Relaxed point defects in TiGe2O6 (P-31m)

Each is one defect in a periodic cell, named by the atoms that it adds and removes. Nearby atoms may have rearranged, and its site needn't be the most stable one. Unless it was free, the lattice is the bulk crystal's, which may come from another functional.

O in place of one Ti atom (Ge16O49Ti7, charge -4), loosely relaxed in r2SCAN:
72
Lattice="9.6066 0 0 4.8033 8.3196 0 2.4017 -4.1598 8.6268" pbc="T T T"
Ti 12.042 4.208 0.026
O 14.072 7.716 0.69
O 6.428 -0.01 1.138
O 1.862 0.051 1.118
O 4.052 1.426 1.132
O 8.722 1.631 1.135
O 6.371 2.773 1.134
O 11.217 2.8 1.142
O 8.806 4.216 1.121
O 6.373 5.558 1.134
O 13.394 6.562 1.099
O 8.822 6.91 1.124
O 4.041 4.102 1.165
O 11.138 5.554 1.16
Ge 2.412 1.394 2.118
Ge 7.262 1.399 2.116
Ge 9.594 2.791 2.129
Ge 7.182 6.979 2.087
Ge 4.829 2.741 2.19
Ge 4.817 5.484 2.223
Ge 9.558 5.552 2.168
Ge 11.944 6.921 2.216
O 10.401 -1.415 3.14
O 7.991 -0.026 3.15
O 5.595 -1.429 3.217
O 3.214 0.015 3.239
O 5.673 1.405 3.185
O 10.435 1.418 3.184
O 12.826 2.717 3.191
O 8 2.794 3.248
O 5.557 4.134 3.228
O 10.33 4.16 3.189
O 12.782 5.536 3.241
O 7.984 5.622 3.178
Ti 4.758 0.019 4.328
Ti 9.643 0.031 4.283
Ti 11.991 4.154 4.331
Ti 7.251 4.163 4.364
O 8.82 1.363 5.345
O 4.024 -1.366 5.407
O 8.785 -1.436 5.417
O 6.468 0.015 5.418
O 11.267 -0.015 5.433
O 3.992 1.45 5.438
O 11.17 2.718 5.437
O 6.382 2.755 5.407
O 8.856 4.18 5.422
O 13.57 4.152 5.366
O 6.386 5.603 5.409
O 11.159 5.579 5.445
Ge 7.2 -1.375 6.445
Ge 4.782 -2.753 6.535
Ge 9.607 -2.773 6.461
Ge 12.03 -1.407 6.515
Ge 7.231 1.406 6.452
Ge 12.014 1.38 6.475
Ge 9.601 2.762 6.485
Ge 14.421 2.819 6.487
O 5.616 1.406 7.447
O 8.108 2.616 7.415
O 15.02 4.195 7.432
O 7.987 -2.726 7.484
O 3.278 -2.638 7.478
O 5.65 -1.378 7.503
O 10.398 -1.37 7.472
O 7.979 -0.023 7.481
O 12.788 0.034 7.5
O 10.449 1.394 7.493
O 12.801 2.74 7.493
O 10.419 4.157 7.479
Ti 7.223 -4.142 8.619
Ti 9.587 -0.002 8.618

O in place of one Ti atom (Ge16O49Ti7, charge +3, atomic moments summing to 2.5 μB), loosely relaxed in r2SCAN:
72
Lattice="9.6066 0 0 4.8033 8.3196 0 2.4017 -4.1598 8.6268" pbc="T T T"
O 9.592 -0.06 0.684
O 13.805 7.239 0.937
O 1.797 -0.037 1.045
O 6.483 -0.042 1.104
O 3.977 1.395 1.113
O 8.663 1.571 1.054
O 6.367 2.741 1.138
O 11.17 2.711 1.074
O 8.816 4.149 1.123
O 6.331 5.588 1.122
O 11.213 5.596 1.143
O 8.785 6.88 1.127
O 4.057 4.184 1.151
Ge 4.781 2.729 2.147
Ge 9.585 5.517 2.134
Ge 2.402 1.398 2.158
Ge 7.157 1.383 2.18
Ge 9.616 2.787 2.157
Ge 7.225 6.901 2.18
Ge 4.879 5.416 2.304
Ge 11.857 6.937 2.294
O 10.402 -1.417 3.121
O 8 -0.019 3.099
O 10.39 1.368 3.1
O 12.858 5.639 3.132
O 5.529 -1.454 3.238
O 3.144 -0.004 3.198
O 5.604 1.394 3.195
O 8.016 2.74 3.221
O 12.809 2.747 3.172
O 10.358 4.154 3.183
O 7.994 5.532 3.202
O 5.59 4.067 3.267
Ti 4.739 -0.006 4.34
Ti 7.253 4.125 4.298
Ti 11.992 4.118 4.338
Ti 9.611 0.022 4.353
O 3.971 -1.42 5.425
O 8.777 -1.408 5.406
O 6.429 -0.015 5.415
O 11.228 -0.004 5.425
O 3.968 1.41 5.441
O 8.793 1.393 5.395
O 11.191 2.719 5.407
O 13.612 4.159 5.392
O 11.193 5.562 5.421
O 6.405 2.764 5.529
O 8.808 4.149 5.53
O 6.401 5.537 5.524
Ge 9.566 -2.751 6.432
Ge 7.185 1.334 6.444
Ge 14.376 2.756 6.446
Ge 4.831 -2.758 6.462
Ge 7.193 -1.394 6.462
Ge 11.997 -1.366 6.47
Ge 12.005 1.374 6.494
Ge 9.641 2.749 6.455
O 3.25 -2.692 7.524
O 8.013 -2.748 7.492
O 5.622 -1.405 7.5
O 10.394 -1.394 7.485
O 7.967 -0.013 7.489
O 12.774 0.001 7.511
O 5.621 1.431 7.53
O 10.416 1.405 7.496
O 8.063 2.657 7.487
O 12.814 2.744 7.491
O 10.399 4.15 7.484
O 15.091 4.173 7.483
Ti 4.819 0.024 8.621
Ti 9.589 -0.038 8.604
Ti 11.982 4.15 8.6

O in place of one Ti atom (Ge16O49Ti7, charge +1, atomic moments summing to 0.8 μB), loosely relaxed in r2SCAN:
72
Lattice="9.6066 0 0 4.8033 8.3196 0 2.4017 -4.1598 8.6268" pbc="T T T"
O 9.533 -0.151 0.732
O 13.719 7.109 0.908
O 11.169 2.691 1.049
O 1.846 -0.062 1.089
O 6.478 -0.045 1.102
O 3.996 1.41 1.112
O 8.648 1.552 1.085
O 6.351 2.753 1.137
O 8.823 4.156 1.12
O 11.224 5.588 1.147
O 8.83 6.877 1.135
O 4.046 4.199 1.151
O 6.362 5.551 1.163
Ge 2.396 1.361 2.128
Ge 9.601 2.755 2.118
Ge 9.59 5.505 2.147
Ge 7.172 1.39 2.153
Ge 4.782 2.744 2.153
Ge 7.233 6.905 2.172
Ge 4.88 5.445 2.302
Ge 11.889 6.936 2.282
O 7.986 -0.019 3.125
O 10.408 1.384 3.125
O 12.855 5.627 3.147
O 5.557 -1.457 3.238
O 10.415 -1.422 3.15
O 3.184 -0.005 3.22
O 5.611 1.388 3.178
O 8.013 2.747 3.225
O 12.795 2.735 3.155
O 10.369 4.129 3.159
O 8.009 5.548 3.205
O 5.569 4.079 3.266
Ti 4.757 0.007 4.334
Ti 9.608 0.045 4.333
Ti 7.261 4.098 4.32
Ti 11.976 4.102 4.343
O 3.977 -1.403 5.434
O 8.778 -1.41 5.406
O 6.438 0.022 5.44
O 11.239 0.002 5.426
O 3.954 1.42 5.43
O 8.809 1.381 5.376
O 11.161 2.743 5.432
O 13.595 4.167 5.389
O 11.197 5.578 5.415
O 6.363 2.753 5.452
O 8.835 4.183 5.473
O 6.404 5.54 5.533
Ge 9.565 -2.739 6.444
Ge 7.199 -1.372 6.45
Ge 14.378 2.763 6.426
Ge 4.83 -2.753 6.451
Ge 11.995 -1.357 6.479
Ge 7.213 1.396 6.489
Ge 11.99 1.389 6.485
Ge 9.571 2.762 6.52
O 3.258 -2.683 7.531
O 8.005 -2.749 7.488
O 5.624 -1.4 7.495
O 10.394 -1.385 7.483
O 7.97 -0.029 7.495
O 12.78 0.014 7.507
O 5.599 1.431 7.516
O 10.435 1.403 7.505
O 8.067 2.634 7.466
O 12.818 2.751 7.484
O 10.404 4.17 7.481
O 15.079 4.171 7.47
Ti 4.826 0.036 8.612
Ti 9.572 -0.011 8.612
Ti 11.968 4.148 8.605

O in place of one Ti atom (Ge16O49Ti7, charge -1, atomic moments summing to 2.6 μB), loosely relaxed in r2SCAN:
72
Lattice="9.6066 0 0 4.8033 8.3196 0 2.4017 -4.1598 8.6268" pbc="T T T"
O 14.165 7.888 0.587
O 13.557 6.841 1.041
O 1.81 -0.024 1.138
O 6.426 -0.014 1.149
O 4.006 1.42 1.122
O 8.684 1.559 1.144
O 11.178 2.723 1.068
O 6.355 2.769 1.135
O 4.039 4.178 1.143
O 8.829 4.18 1.118
O 11.202 5.583 1.14
O 8.826 6.893 1.131
O 6.382 5.551 1.15
Ge 2.394 1.366 2.125
Ge 9.589 2.765 2.129
Ge 7.223 6.936 2.148
Ge 7.201 1.408 2.15
Ge 4.791 2.752 2.162
Ge 4.859 5.479 2.245
Ge 9.587 5.525 2.156
Ge 11.917 6.945 2.237
O 5.579 -1.442 3.229
O 10.413 -1.419 3.155
O 3.209 0.007 3.236
O 7.981 -0.016 3.153
O 5.628 1.414 3.191
O 10.421 1.409 3.168
O 12.798 2.734 3.16
O 8.006 2.782 3.242
O 5.557 4.114 3.238
O 10.363 4.142 3.166
O 8.012 5.58 3.196
O 12.834 5.604 3.153
Ti 4.768 0.018 4.328
Ti 9.611 0.036 4.314
Ti 7.231 4.133 4.34
Ti 11.996 4.127 4.332
O 4 -1.392 5.431
O 8.805 -1.431 5.425
O 6.455 0.011 5.439
O 11.257 0.018 5.417
O 3.986 1.443 5.445
O 8.822 1.377 5.376
O 6.383 2.745 5.429
O 11.167 2.748 5.433
O 13.58 4.166 5.364
O 11.197 5.586 5.415
O 8.833 4.19 5.472
O 6.413 5.587 5.461
Ge 7.218 -1.376 6.45
Ge 4.839 -2.759 6.46
Ge 9.602 -2.781 6.481
Ge 11.995 -1.357 6.455
Ge 7.219 1.394 6.475
Ge 12.008 1.398 6.473
Ge 9.592 2.762 6.513
Ge 14.408 2.807 6.473
O 3.254 -2.679 7.508
O 7.987 -2.733 7.491
O 5.625 -1.4 7.494
O 10.417 -1.383 7.481
O 7.979 -0.028 7.496
O 12.786 0.006 7.496
O 5.606 1.407 7.502
O 10.448 1.394 7.497
O 8.088 2.609 7.455
O 12.798 2.741 7.492
O 10.4 4.173 7.487
O 15.018 4.169 7.451
Ti 4.818 0.029 8.611
Ti 9.591 -0.012 8.618
Ti 12.012 4.164 8.615

O in place of one Ti atom (Ge16O49Ti7, charge -3, atomic moments summing to 0.9 μB), loosely relaxed in r2SCAN:
72
Lattice="9.6066 0 0 4.8033 8.3196 0 2.4017 -4.1598 8.6268" pbc="T T T"
Ti 2.402 4.159 0.001
O 14.083 7.733 0.563
O 1.85 0.035 1.15
O 6.435 -0.005 1.135
O 4.039 1.432 1.126
O 6.367 2.777 1.128
O 11.21 2.79 1.136
O 4.036 4.142 1.15
O 8.819 4.205 1.119
O 6.38 5.564 1.133
O 11.169 5.57 1.145
O 13.468 6.684 1.132
O 8.831 6.907 1.125
O 8.718 1.597 1.164
Ge 2.411 1.388 2.133
Ge 7.24 1.412 2.135
Ge 9.59 2.783 2.143
Ge 7.206 6.97 2.114
Ge 4.814 2.756 2.176
Ge 4.842 5.48 2.225
Ge 9.575 5.544 2.162
Ge 11.929 6.935 2.215
O 10.406 -1.411 3.142
O 5.593 -1.43 3.219
O 7.992 -0.024 3.153
O 5.657 1.416 3.181
O 10.434 1.416 3.195
O 12.819 2.729 3.186
O 5.56 4.129 3.227
O 10.342 4.16 3.182
O 8.001 5.614 3.181
O 12.804 5.567 3.192
O 3.224 0.019 3.25
O 7.999 2.797 3.252
Ti 4.764 0.013 4.329
Ti 9.634 0.029 4.298
Ti 11.992 4.157 4.332
Ti 7.242 4.157 4.369
O 4.024 -1.365 5.406
O 8.787 -1.436 5.42
O 6.465 0.013 5.432
O 11.266 -0.019 5.439
O 3.987 1.445 5.445
O 8.825 1.358 5.359
O 6.38 2.745 5.413
O 11.17 2.731 5.431
O 8.853 4.17 5.425
O 13.558 4.158 5.357
O 6.381 5.595 5.41
O 11.161 5.578 5.444
Ge 7.205 -1.379 6.447
Ge 4.774 -2.759 6.522
Ge 9.604 -2.778 6.46
Ge 12.025 -1.416 6.506
Ge 7.222 1.394 6.464
Ge 12.007 1.382 6.469
Ge 9.593 2.76 6.485
Ge 14.41 2.803 6.479
O 8.098 2.608 7.42
O 15.008 4.179 7.418
O 7.985 -2.732 7.484
O 3.277 -2.639 7.475
O 5.646 -1.381 7.504
O 10.401 -1.384 7.481
O 7.983 -0.029 7.488
O 12.79 0.031 7.503
O 5.613 1.41 7.49
O 10.444 1.393 7.49
O 12.791 2.742 7.488
O 10.408 4.158 7.484
Ti 7.213 -4.147 8.615
Ti 9.594 -0.009 8.619

O in place of one Ge atom (Ge15O49Ti8, charge -2), loosely relaxed in r2SCAN:
72
Lattice="9.6066 0 0 4.8033 8.3196 0 2.4017 -4.1598 8.6268" pbc="T T T"
Ti 4.787 -0.003 0.007
Ti 9.596 0.012 0.03
Ti 11.99 4.096 0.064
O 8.684 1.149 0.969
O 11.326 2.79 1.046
O 6.4 -0.055 1.109
O 1.663 0 1.122
O 3.99 1.377 1.133
O 6.397 2.727 1.095
O 4.087 4.138 1.129
O 6.416 5.565 1.124
O 11.194 5.577 1.144
O 8.81 6.842 1.138
O 13.609 6.84 1.115
O 8.777 4.164 1.234
Ge 7.237 1.338 2.063
Ge 2.293 1.449 2.146
Ge 7.234 6.948 2.149
Ge 4.804 2.739 2.159
O 9.057 3.083 2.164
Ge 4.831 5.529 2.16
Ge 9.666 5.536 2.237
Ge 12.043 6.911 2.156
O 7.971 2.793 3.082
O 5.643 -1.361 3.199
O 10.468 -1.448 3.181
O 3.203 0.009 3.175
O 7.976 0.002 3.16
O 5.672 1.416 3.163
O 12.835 2.715 3.181
O 5.592 4.142 3.185
O 8.045 5.58 3.216
O 12.883 5.595 3.197
O 10.462 1.274 3.261
O 10.554 4.38 3.33
Ti 9.654 0.059 4.245
Ti 4.789 0.007 4.292
Ti 11.983 4.146 4.28
Ti 7.17 4.258 4.373
O 3.992 -1.4 5.447
O 6.456 0.007 5.416
O 3.991 1.418 5.428
O 8.78 1.416 5.416
O 6.417 2.763 5.374
O 8.839 4.166 5.422
O 13.673 4.158 5.442
O 8.796 -1.442 5.47
O 11.264 -0.021 5.472
O 11.181 2.713 5.453
O 6.397 5.596 5.457
O 11.198 5.582 5.476
Ge 7.207 -1.394 6.439
Ge 7.194 1.404 6.435
Ge 4.818 -2.767 6.472
Ge 9.585 -2.789 6.486
Ge 12.02 -1.369 6.516
Ge 12.011 1.383 6.472
Ge 9.596 2.759 6.455
Ge 14.413 2.774 6.458
O 15.181 4.138 7.45
O 8.011 -2.757 7.531
O 3.242 -2.732 7.489
O 5.649 -1.411 7.482
O 10.42 -1.424 7.528
O 7.966 -0.002 7.492
O 12.759 0.019 7.53
O 5.641 1.436 7.457
O 10.415 1.38 7.516
O 8.038 2.706 7.466
O 12.818 2.736 7.495
O 10.36 4.138 7.499
Ti 9.508 -0.008 8.563

O in place of one Ge atom (Ge15O49Ti8, charge -4), loosely relaxed in r2SCAN:
72
Lattice="9.6066 0 0 4.8033 8.3196 0 2.4017 -4.1598 8.6268" pbc="T T T"
Ti 9.58 0.034 0.038
Ti 7.283 4.097 0.044
Ti 4.82 0.01 0.06
Ti 11.966 4.108 0.078
O 8.784 3.316 0.909
O 8.937 4.749 0.866
O 1.652 0.001 1.136
O 8.728 1.152 1.066
O 3.967 1.395 1.146
O 6.359 2.696 1.141
O 11.342 2.789 1.056
O 4.073 4.143 1.142
O 13.618 6.856 1.136
O 6.428 0.004 1.159
O 6.42 5.566 1.159
O 11.238 5.604 1.189
O 8.84 6.997 1.2
Ge 2.277 1.444 2.164
Ge 7.311 1.451 2.179
Ge 4.79 2.735 2.166
Ge 4.831 5.523 2.171
Ge 7.236 6.944 2.17
Ge 12.055 6.959 2.168
Ge 9.696 5.54 2.328
O 5.671 -1.375 3.247
O 10.455 -1.441 3.19
O 3.183 0.022 3.209
O 7.97 0.014 3.206
O 5.62 1.391 3.199
O 12.816 2.72 3.197
O 5.556 4.13 3.199
O 8.058 5.583 3.211
O 12.859 5.583 3.205
O 10.44 1.285 3.264
O 7.898 2.771 3.283
O 10.472 4.223 3.28
Ti 4.795 0.039 4.319
Ti 9.648 0.07 4.273
Ti 7.241 4.065 4.285
Ti 11.947 4.145 4.273
O 8.759 -1.452 5.41
O 3.999 -1.425 5.44
O 11.272 -0.016 5.447
O 8.772 1.407 5.437
O 11.198 2.725 5.449
O 13.651 4.116 5.442
O 6.394 5.558 5.421
O 6.436 -0.001 5.452
O 3.988 1.413 5.453
O 6.385 2.715 5.463
O 8.859 4.162 5.454
O 11.196 5.572 5.468
Ge 9.596 -2.803 6.401
Ge 4.82 -2.773 6.492
Ge 7.227 -1.395 6.475
Ge 11.998 -1.419 6.454
Ge 7.209 1.367 6.511
Ge 12.005 1.373 6.49
Ge 9.598 2.767 6.466
Ge 14.422 2.76 6.498
O 10.379 -1.459 7.401
O 10.403 1.417 7.447
O 8.026 -2.772 7.504
O 3.233 -2.74 7.501
O 5.648 -1.425 7.493
O 7.985 -0.031 7.51
O 12.78 -0.023 7.48
O 5.632 1.415 7.514
O 8.038 2.713 7.501
O 12.828 2.718 7.524
O 10.377 4.146 7.513
O 15.165 4.146 7.481

O in place of one Ge atom (Ge15O49Ti8, charge -6), loosely relaxed in r2SCAN:
72
Lattice="9.6066 0 0 4.8033 8.3196 0 2.4017 -4.1598 8.6268" pbc="T T T"
Ti 9.594 0.013 0.04
Ti 2.409 4.115 0.031
Ti 4.78 -0.022 0.075
O 8.636 4.595 0.661
O 8.677 1.141 0.961
O 11.491 2.739 0.954
O 8.756 7.066 1.035
O 1.627 -0.003 1.141
O 3.998 1.417 1.136
O 4.099 4.162 1.124
O 6.346 5.626 1.106
O 13.509 6.842 1.123
O 6.409 -0.012 1.151
O 6.433 2.757 1.155
O 11.084 5.446 1.246
O 9.515 2.896 2.119
Ge 7.31 6.89 2.134
Ge 2.297 1.426 2.152
Ge 7.354 1.452 2.162
Ge 4.815 2.755 2.153
Ge 9.593 4.6 2.153
Ge 4.799 5.579 2.15
Ge 11.898 6.894 2.175
O 8.122 5.45 3.066
O 10.509 -1.471 3.181
O 3.197 -0.015 3.165
O 7.995 0.001 3.16
O 5.611 1.406 3.162
O 12.821 2.733 3.169
O 5.503 4.178 3.191
O 12.865 5.631 3.201
O 5.641 -1.278 3.275
O 10.551 1.182 3.339
O 7.682 2.746 3.411
O 10.601 4.486 3.599
Ti 4.835 -0.024 4.233
Ti 9.642 0.033 4.261
Ti 7.165 4.135 4.29
Ti 12.089 4.165 4.343
O 3.974 -1.431 5.428
O 6.453 0.031 5.421
O 8.757 1.433 5.376
O 11.224 2.751 5.431
O 8.834 4.196 5.423
O 8.815 -1.423 5.465
O 11.276 -0.033 5.477
O 3.966 1.449 5.453
O 6.318 2.753 5.474
O 13.682 4.181 5.5
O 6.373 5.597 5.483
O 11.255 5.626 5.52
Ge 7.181 1.417 6.431
Ge 9.589 2.805 6.39
Ge 9.612 -2.766 6.522
Ge 4.834 -2.746 6.454
Ge 7.236 -1.358 6.468
Ge 12.018 -1.394 6.495
Ge 11.998 1.386 6.467
Ge 14.39 2.763 6.512
O 10.36 1.47 7.354
O 8.022 2.738 7.443
O 3.245 -2.737 7.497
O 5.652 -1.388 7.453
O 10.431 -1.421 7.525
O 7.922 0.049 7.459
O 12.79 0.004 7.489
O 5.629 1.425 7.504
O 12.818 2.724 7.529
O 15.152 4.136 7.503
O 10.352 4.178 7.458
O 8.051 -2.685 7.552
Ti 9.555 0.03 8.582

O in place of one Ge atom (Ge15O49Ti8, charge -1, atomic moments summing to 0.9 μB), loosely relaxed in r2SCAN:
72
Lattice="9.6066 0 0 4.8033 8.3196 0 2.4017 -4.1598 8.6268" pbc="T T T"
Ti 9.61 0.008 0.022
Ti 11.996 4.093 0.061
O 8.703 1.215 0.989
O 11.338 2.783 1.044
O 6.41 -0.063 1.101
O 1.657 -0.001 1.116
O 3.996 1.375 1.138
O 6.407 2.728 1.107
O 4.092 4.14 1.129
O 6.419 5.56 1.122
O 8.808 6.831 1.134
O 13.615 6.857 1.116
O 8.814 4.118 1.245
O 11.195 5.572 1.15
Ge 7.216 1.317 2.057
Ge 2.303 1.444 2.147
Ge 7.233 6.945 2.148
Ge 4.806 2.742 2.161
O 9.111 3.056 2.156
Ge 4.831 5.528 2.16
Ge 9.674 5.566 2.245
Ge 12.047 6.909 2.156
O 8.042 2.788 3.065
O 10.467 -1.453 3.18
O 5.656 -1.368 3.209
O 3.206 0.006 3.17
O 7.977 0.002 3.157
O 5.684 1.426 3.168
O 12.835 2.721 3.187
O 5.6 4.143 3.188
O 8.051 5.572 3.204
O 12.869 5.576 3.196
O 10.471 1.272 3.26
O 10.496 4.32 3.311
Ti 9.658 0.059 4.245
Ti 4.778 0.012 4.307
Ti 11.995 4.136 4.291
Ti 7.148 4.285 4.394
O 3.986 -1.401 5.447
O 6.452 0.01 5.412
O 3.992 1.419 5.431
O 8.774 1.423 5.415
O 11.179 2.719 5.45
O 6.413 2.777 5.376
O 8.827 4.167 5.424
O 13.665 4.157 5.446
O 8.79 -1.444 5.465
O 11.262 -0.018 5.473
O 6.39 5.606 5.461
O 11.191 5.566 5.454
Ge 7.197 -1.398 6.421
Ge 7.187 1.412 6.428
Ge 4.812 -2.768 6.47
Ge 9.574 -2.781 6.494
Ge 12.017 -1.358 6.525
Ge 12.01 1.383 6.475
Ge 9.591 2.761 6.455
Ge 14.41 2.776 6.47
O 8.001 -2.755 7.528
O 3.234 -2.733 7.494
O 5.649 -1.417 7.472
O 10.414 -1.417 7.53
O 7.955 -0.002 7.485
O 12.757 0.022 7.538
O 5.642 1.44 7.46
O 10.408 1.38 7.516
O 8.03 2.717 7.472
O 12.815 2.738 7.496
O 10.357 4.138 7.496
O 15.182 4.151 7.464
Ti 9.474 0 8.543
Ti 7.18 -4.157 8.625

O in place of one Ge atom (Ge15O49Ti8, charge -3, atomic moments summing to 0.9 μB), loosely relaxed in r2SCAN:
72
Lattice="9.6066 0 0 4.8033 8.3196 0 2.4017 -4.1598 8.6268" pbc="T T T"
Ti 4.822 0.017 0.039
Ti 9.583 0.03 0.033
Ti 11.988 4.103 0.064
O 8.867 4.614 0.91
O 11.342 2.789 1.039
O 1.662 -0.002 1.129
O 8.719 1.137 1.06
O 3.977 1.388 1.145
O 6.353 2.698 1.131
O 4.069 4.145 1.137
O 6.419 5.55 1.14
O 13.625 6.851 1.13
O 6.425 -0.006 1.159
O 8.788 3.308 1.154
O 11.22 5.605 1.177
O 8.843 6.946 1.184
Ge 2.285 1.442 2.15
Ge 7.281 1.416 2.178
Ge 4.784 2.743 2.171
Ge 4.833 5.524 2.176
Ge 7.237 6.939 2.155
Ge 12.073 6.95 2.163
Ge 9.72 5.594 2.322
O 5.69 -1.351 3.249
O 10.468 -1.445 3.185
O 3.194 0.007 3.2
O 7.979 0.009 3.204
O 5.617 1.395 3.194
O 12.81 2.715 3.188
O 7.882 2.775 3.247
O 5.56 4.134 3.196
O 8.073 5.564 3.174
O 12.863 5.585 3.204
O 10.452 1.281 3.259
O 10.48 4.254 3.268
Ti 4.783 0.043 4.319
Ti 9.661 0.075 4.264
Ti 7.245 4.076 4.284
Ti 11.944 4.143 4.273
O 4.003 -1.422 5.439
O 8.782 -1.445 5.449
O 6.452 0.002 5.448
O 8.776 1.41 5.435
O 6.381 2.731 5.441
O 11.192 2.724 5.446
O 13.652 4.13 5.445
O 8.86 4.161 5.448
O 6.394 5.575 5.438
O 11.272 -0.012 5.457
O 3.985 1.414 5.451
O 11.194 5.57 5.462
Ge 9.607 -2.8 6.424
Ge 4.82 -2.775 6.49
Ge 7.22 -1.403 6.451
Ge 12.014 -1.407 6.452
Ge 7.199 1.389 6.48
Ge 12.002 1.382 6.489
Ge 9.6 2.764 6.468
Ge 14.414 2.772 6.49
O 8.031 -2.758 7.515
O 3.237 -2.732 7.502
O 5.656 -1.422 7.488
O 10.415 -1.428 7.476
O 7.987 -0.017 7.515
O 12.766 -0.009 7.501
O 5.636 1.426 7.496
O 10.402 1.411 7.471
O 8.039 2.709 7.49
O 12.823 2.726 7.521
O 10.38 4.147 7.513
O 15.166 4.151 7.484
Ti 9.564 -0.067 8.606

O in place of one Ge atom (Ge15O49Ti8, charge -5, atomic moments summing to 0.9 μB), loosely relaxed in r2SCAN:
72
Lattice="9.6066 0 0 4.8033 8.3196 0 2.4017 -4.1598 8.6268" pbc="T T T"
Ti 9.584 0.023 0.046
Ti 2.392 4.098 0.028
Ti 9.58 8.283 0.062
O 8.653 4.554 0.682
O 8.687 1.169 0.986
O 11.368 2.769 1.031
O 8.767 7.04 1.048
O 1.63 0.002 1.135
O 6.406 -0.019 1.144
O 3.975 1.422 1.131
O 6.414 2.748 1.137
O 4.073 4.159 1.125
O 6.353 5.617 1.104
O 13.519 6.85 1.123
O 11.096 5.475 1.231
Ge 7.305 1.422 2.147
Ge 4.809 2.752 2.148
Ge 4.803 5.573 2.147
Ge 7.292 6.907 2.125
Ge 2.313 1.425 2.159
O 9.512 2.98 2.184
Ge 9.602 4.78 2.162
Ge 11.92 6.902 2.183
O 8.112 5.477 3.081
O 10.504 -1.469 3.175
O 3.202 -0.014 3.167
O 7.983 -0.002 3.166
O 5.626 1.412 3.163
O 12.828 2.734 3.178
O 5.527 4.168 3.182
O 12.871 5.623 3.201
O 5.632 -1.298 3.258
O 10.542 1.183 3.326
O 7.794 2.763 3.316
O 10.603 4.497 3.589
Ti 4.833 -0.038 4.24
Ti 9.639 0.032 4.26
Ti 7.18 4.118 4.288
Ti 12.087 4.164 4.348
O 3.983 -1.433 5.434
O 6.445 0.018 5.435
O 3.973 1.444 5.447
O 8.755 1.426 5.38
O 6.343 2.743 5.441
O 11.217 2.749 5.428
O 8.83 4.188 5.417
O 8.812 -1.428 5.466
O 11.278 -0.036 5.469
O 13.691 4.173 5.488
O 6.389 5.578 5.461
O 11.245 5.626 5.532
Ge 7.185 1.406 6.441
Ge 9.585 2.794 6.398
Ge 4.828 -2.757 6.462
Ge 9.615 -2.771 6.508
Ge 7.237 -1.366 6.483
Ge 12.018 -1.4 6.484
Ge 12 1.385 6.458
Ge 14.398 2.759 6.498
O 10.367 1.459 7.361
O 8.017 2.735 7.446
O 3.243 -2.737 7.497
O 8.051 -2.702 7.548
O 5.636 -1.395 7.489
O 10.435 -1.43 7.515
O 7.922 0.04 7.472
O 12.794 0.002 7.488
O 5.62 1.421 7.505
O 12.819 2.725 7.519
O 15.163 4.132 7.493
O 10.349 4.167 7.464
Ti 9.565 0.021 8.581

Ti in place of one O atom (Ge16O47Ti9, charge +2), loosely relaxed in r2SCAN:
72
Lattice="9.6066 0 0 4.8033 8.3196 0 2.4017 -4.1598 8.6268" pbc="T T T"
Ti 7.214 4.139 0.01
Ti 11.979 4.329 0.015
Ti 2.371 1.296 0.347
O 4.157 1.355 1.015
O 11.126 2.873 1.021
O 6.53 -0.033 1.133
O 6.425 2.712 1.122
O 4.023 4.133 1.135
O 8.834 4.159 1.115
O 6.368 5.536 1.081
O 11.185 5.603 1.144
O 8.866 6.921 1.092
O 13.577 6.858 1.135
O 8.868 1.351 1.157
Ge 7.144 7.065 1.924
Ge 4.826 2.75 2.122
Ge 7.236 1.383 2.186
Ge 9.603 2.788 2.154
Ge 4.834 5.519 2.167
Ge 9.555 5.55 2.174
Ge 12.019 6.904 2.242
Ge 2.379 1.269 2.74
O 10.394 -1.371 3.143
O 7.956 5.586 3.127
O 5.624 -1.454 3.21
O 7.942 -0.01 3.227
O 5.616 1.388 3.161
O 8.027 2.746 3.177
O 12.879 2.764 3.244
O 5.58 4.135 3.178
O 10.378 4.165 3.172
O 12.852 5.553 3.203
O 10.308 1.467 3.346
O 3.251 -0.151 3.378
Ti 7.211 4.199 4.235
Ti 4.88 -0.028 4.326
Ti 12.008 4.176 4.324
Ti 9.564 -0.076 4.364
O 3.968 -1.457 5.449
O 11.215 -0.018 5.445
O 3.957 1.378 5.388
O 6.402 2.709 5.395
O 8.847 4.097 5.401
O 13.652 4.169 5.394
O 11.229 5.574 5.439
O 8.755 -1.426 5.454
O 6.427 -0.061 5.514
O 8.771 1.385 5.479
O 11.194 2.764 5.47
O 6.411 5.565 5.457
Ge 4.804 -2.823 6.274
Ge 14.409 2.733 6.314
Ge 9.608 -2.763 6.419
Ge 12.013 -1.396 6.491
Ge 7.205 1.365 6.469
Ge 11.988 1.361 6.458
Ge 9.588 2.736 6.482
Ge 7.199 -1.412 6.563
O 12.876 2.706 7.444
O 15.116 4.122 7.437
O 8.058 -2.783 7.487
O 10.442 -1.463 7.506
O 7.947 -0.022 7.543
O 12.776 0.002 7.479
O 5.608 1.445 7.465
O 10.429 1.421 7.517
O 7.997 2.747 7.516
O 10.331 4.177 7.543
O 3.265 -2.832 7.563
O 5.559 -1.522 7.559
Ti 16.553 4.025 8.546
Ti 12.243 4.044 8.616
